Relaxed structures: Fm-3m TiN(100) on I4/mmm Pt2Si(100)

8 cells of TiN(100) on 3 of Pt2Si(100), with [011] along [001]; the film is strained by −0.5% and −1.3% in the plane and +0.5% along its normal. The learned potential PET-MAD placed the film on the substrate, for up to three pairs of terminations. DFT then relaxed up to 6 Å on each side of the interface, with the rest of the substrate held and the rest of the film rigid, and the same atoms of each slab alone.

The interface (48 N, 36 Pt, 18 Si and 48 Ti atoms), relaxed in r2SCAN+rVV10:
150
Lattice="0 5.9544 0 -11.8137 0 0 0 0 38.4" pbc="T T F"
Si -9.845 2.977 7.623
Si -5.907 2.977 7.623
Si -1.97 2.977 7.623
Pt -7.878 1.571 7.696
Pt -3.94 1.571 7.696
Pt -0.002 1.571 7.696
Pt -7.878 4.379 7.701
Pt -3.94 4.379 7.701
Pt -0.002 4.379 7.701
Si -7.876 0.001 9.517
Si -3.938 0.001 9.517
Si 0 0.001 9.517
Pt -9.845 1.473 9.638
Pt -5.907 1.473 9.638
Pt -1.969 1.473 9.638
Pt -9.846 4.484 9.64
Pt -5.908 4.484 9.64
Pt -1.97 4.484 9.64
Pt -7.876 1.482 11.578
Pt -3.938 1.482 11.578
Pt 0 1.482 11.578
Si -9.844 2.978 11.57
Si -5.906 2.978 11.57
Si -1.968 2.978 11.57
Pt -7.876 4.475 11.578
Pt -3.938 4.475 11.578
Pt 0 4.475 11.578
Si -7.866 0 13.548
Si -3.946 0 13.548
Pt -9.841 1.49 13.544
Pt -1.973 1.491 13.543
Pt -9.841 4.465 13.544
Pt -1.973 4.465 13.544
Si -0.001 0 13.558
Pt -5.906 1.499 13.551
Pt -5.906 4.457 13.551
Pt -7.88 1.516 15.497
Pt -3.931 1.515 15.499
Pt -0.001 1.489 15.482
Pt -7.88 4.439 15.497
Pt -3.931 4.439 15.499
Pt -0.001 4.466 15.482
Si -9.881 2.977 15.562
Si -5.905 2.977 15.594
Si -1.933 2.977 15.564
Si -7.864 0 17.443
Si -3.948 0 17.444
Pt -9.888 1.37 17.433
Pt -1.922 1.372 17.439
Pt -9.888 4.581 17.433
Pt -1.923 4.58 17.439
Pt -5.907 1.431 17.502
Pt -5.907 4.522 17.502
Si -11.809 5.952 18.063
N -11.793 5.951 19.996
Ti -10.266 1.526 20.067
Ti -7.335 1.488 20.121
Ti -4.429 1.487 20.12
Ti -1.501 1.526 20.074
N -11.79 2.974 20.126
N -8.798 2.974 20.131
N -2.967 2.974 20.134
Ti -10.266 4.422 20.067
Ti -1.5 4.422 20.074
Ti -7.335 4.46 20.121
Ti -4.429 4.461 20.12
N -5.881 2.974 20.205
N -8.797 5.951 20.207
N -2.966 5.951 20.214
N -5.882 5.951 20.283
N -10.312 1.485 22.18
N -7.357 1.489 22.219
N -4.407 1.489 22.22
N -1.453 1.486 22.183
Ti -11.788 2.974 22.229
N -10.312 4.463 22.18
N -7.357 4.459 22.219
N -4.407 4.459 22.22
N -1.453 4.462 22.183
Ti -11.789 5.951 22.197
Ti -8.83 5.951 22.24
Ti -2.935 5.951 22.241
Ti -8.845 2.974 22.254
Ti -5.882 2.974 22.26
Ti -2.92 2.974 22.255
Ti -5.882 5.951 22.265
Ti -10.316 1.485 24.318
Ti -7.363 1.486 24.343
Ti -4.401 1.486 24.344
Ti -1.448 1.485 24.319
Ti -10.316 4.463 24.318
Ti -7.363 4.461 24.343
Ti -4.401 4.461 24.344
Ti -1.448 4.462 24.319
N -11.789 2.974 24.367
N -8.839 2.974 24.382
N -5.882 2.974 24.394
N -2.926 2.974 24.383
N -11.789 5.951 24.355
N -8.844 5.951 24.383
N -5.883 5.951 24.4
N -2.92 5.951 24.385
N -10.31 1.485 26.47
N -7.357 1.485 26.47
N -4.404 1.485 26.47
N -1.45 1.485 26.47
Ti -11.789 2.975 26.501
Ti -8.835 2.975 26.501
Ti -5.882 2.975 26.501
Ti -2.929 2.975 26.501
N -10.31 4.462 26.47
N -7.357 4.462 26.47
N -4.404 4.462 26.47
N -1.45 4.462 26.47
Ti -11.789 5.952 26.501
Ti -8.835 5.952 26.501
Ti -5.882 5.952 26.501
Ti -2.929 5.952 26.501
Ti -10.312 1.484 28.587
Ti -7.359 1.484 28.587
Ti -4.405 1.484 28.587
Ti -1.452 1.484 28.587
N -11.787 2.973 28.607
N -8.834 2.973 28.607
N -5.88 2.973 28.607
N -2.927 2.973 28.607
Ti -10.312 4.462 28.587
Ti -7.359 4.462 28.587
Ti -4.405 4.462 28.587
Ti -1.452 4.462 28.587
N -11.787 5.95 28.607
N -8.834 5.95 28.607
N -5.88 5.95 28.607
N -2.927 5.95 28.607
Ti -11.787 2.973 30.597
Ti -8.833 2.973 30.597
Ti -5.88 2.973 30.597
Ti -2.926 2.973 30.597
Ti -11.787 5.95 30.597
Ti -8.833 5.95 30.597
Ti -5.88 5.95 30.597
Ti -2.926 5.95 30.597
N -10.309 1.486 30.79
N -7.356 1.486 30.79
N -4.402 1.486 30.79
N -1.449 1.486 30.79
N -10.309 4.463 30.79
N -7.356 4.463 30.79
N -4.402 4.463 30.79
N -1.449 4.463 30.79

The strained slab of Fm-3m TiN(100) alone (48 N and 48 Ti atoms), relaxed in r2SCAN+rVV10:
96
Lattice="0 5.9544 0 -11.8137 0 0 0 0 24" pbc="T T F"
N -11.788 2.974 6.654
N -8.834 2.974 6.654
N -5.881 2.974 6.654
N -2.927 2.974 6.654
N -11.787 5.951 6.654
N -8.834 5.951 6.654
N -5.88 5.951 6.654
N -2.927 5.951 6.654
Ti -10.311 1.485 6.833
Ti -7.357 1.485 6.833
Ti -4.404 1.485 6.833
Ti -1.451 1.485 6.833
Ti -10.311 4.463 6.833
Ti -7.357 4.463 6.833
Ti -4.404 4.463 6.833
Ti -1.451 4.463 6.833
N -10.311 1.486 8.812
N -7.357 1.485 8.812
N -4.404 1.486 8.812
N -1.45 1.485 8.812
N -10.311 4.463 8.812
N -7.357 4.463 8.812
N -4.404 4.463 8.812
N -1.451 4.463 8.812
Ti -11.787 2.974 8.851
Ti -8.834 2.974 8.851
Ti -5.88 2.974 8.851
Ti -2.927 2.974 8.851
Ti -11.787 5.951 8.851
Ti -8.834 5.951 8.851
Ti -5.88 5.951 8.851
Ti -2.927 5.951 8.851
Ti -10.31 1.486 10.906
Ti -7.357 1.486 10.907
Ti -4.403 1.486 10.907
Ti -1.45 1.486 10.906
Ti -10.31 4.463 10.906
Ti -7.357 4.463 10.906
Ti -4.403 4.463 10.906
Ti -1.45 4.463 10.906
N -11.787 2.974 10.969
N -8.834 2.974 10.969
N -5.88 2.974 10.969
N -2.927 2.974 10.969
N -11.787 5.952 10.969
N -8.834 5.951 10.969
N -5.88 5.951 10.969
N -2.927 5.951 10.969
N -10.31 1.485 13.048
N -7.356 1.485 13.048
N -4.403 1.485 13.048
N -1.449 1.485 13.048
N -10.31 4.462 13.048
N -7.356 4.462 13.048
N -4.403 4.462 13.048
N -1.449 4.462 13.048
Ti -11.788 2.975 13.079
Ti -8.835 2.975 13.079
Ti -5.881 2.975 13.079
Ti -2.928 2.975 13.079
Ti -11.788 5.952 13.079
Ti -8.835 5.952 13.079
Ti -5.881 5.952 13.079
Ti -2.928 5.952 13.079
Ti -10.311 1.484 15.164
Ti -7.358 1.484 15.164
Ti -4.404 1.484 15.164
Ti -1.451 1.484 15.164
N -11.786 2.973 15.185
N -8.832 2.973 15.185
N -5.879 2.973 15.185
N -2.926 2.973 15.185
Ti -10.311 4.462 15.164
Ti -7.358 4.462 15.164
Ti -4.404 4.462 15.164
Ti -1.451 4.462 15.164
N -11.786 5.95 15.185
N -8.832 5.95 15.185
N -5.879 5.95 15.185
N -2.926 5.95 15.185
Ti -11.786 2.973 17.175
Ti -8.832 2.973 17.175
Ti -5.879 2.973 17.175
Ti -2.925 2.973 17.175
Ti -11.786 5.95 17.175
Ti -8.832 5.95 17.175
Ti -5.879 5.95 17.175
Ti -2.925 5.95 17.175
N -10.308 1.486 17.367
N -7.354 1.486 17.367
N -4.401 1.486 17.367
N -1.448 1.486 17.367
N -10.308 4.463 17.367
N -7.354 4.463 17.367
N -4.401 4.463 17.367
N -1.448 4.463 17.367
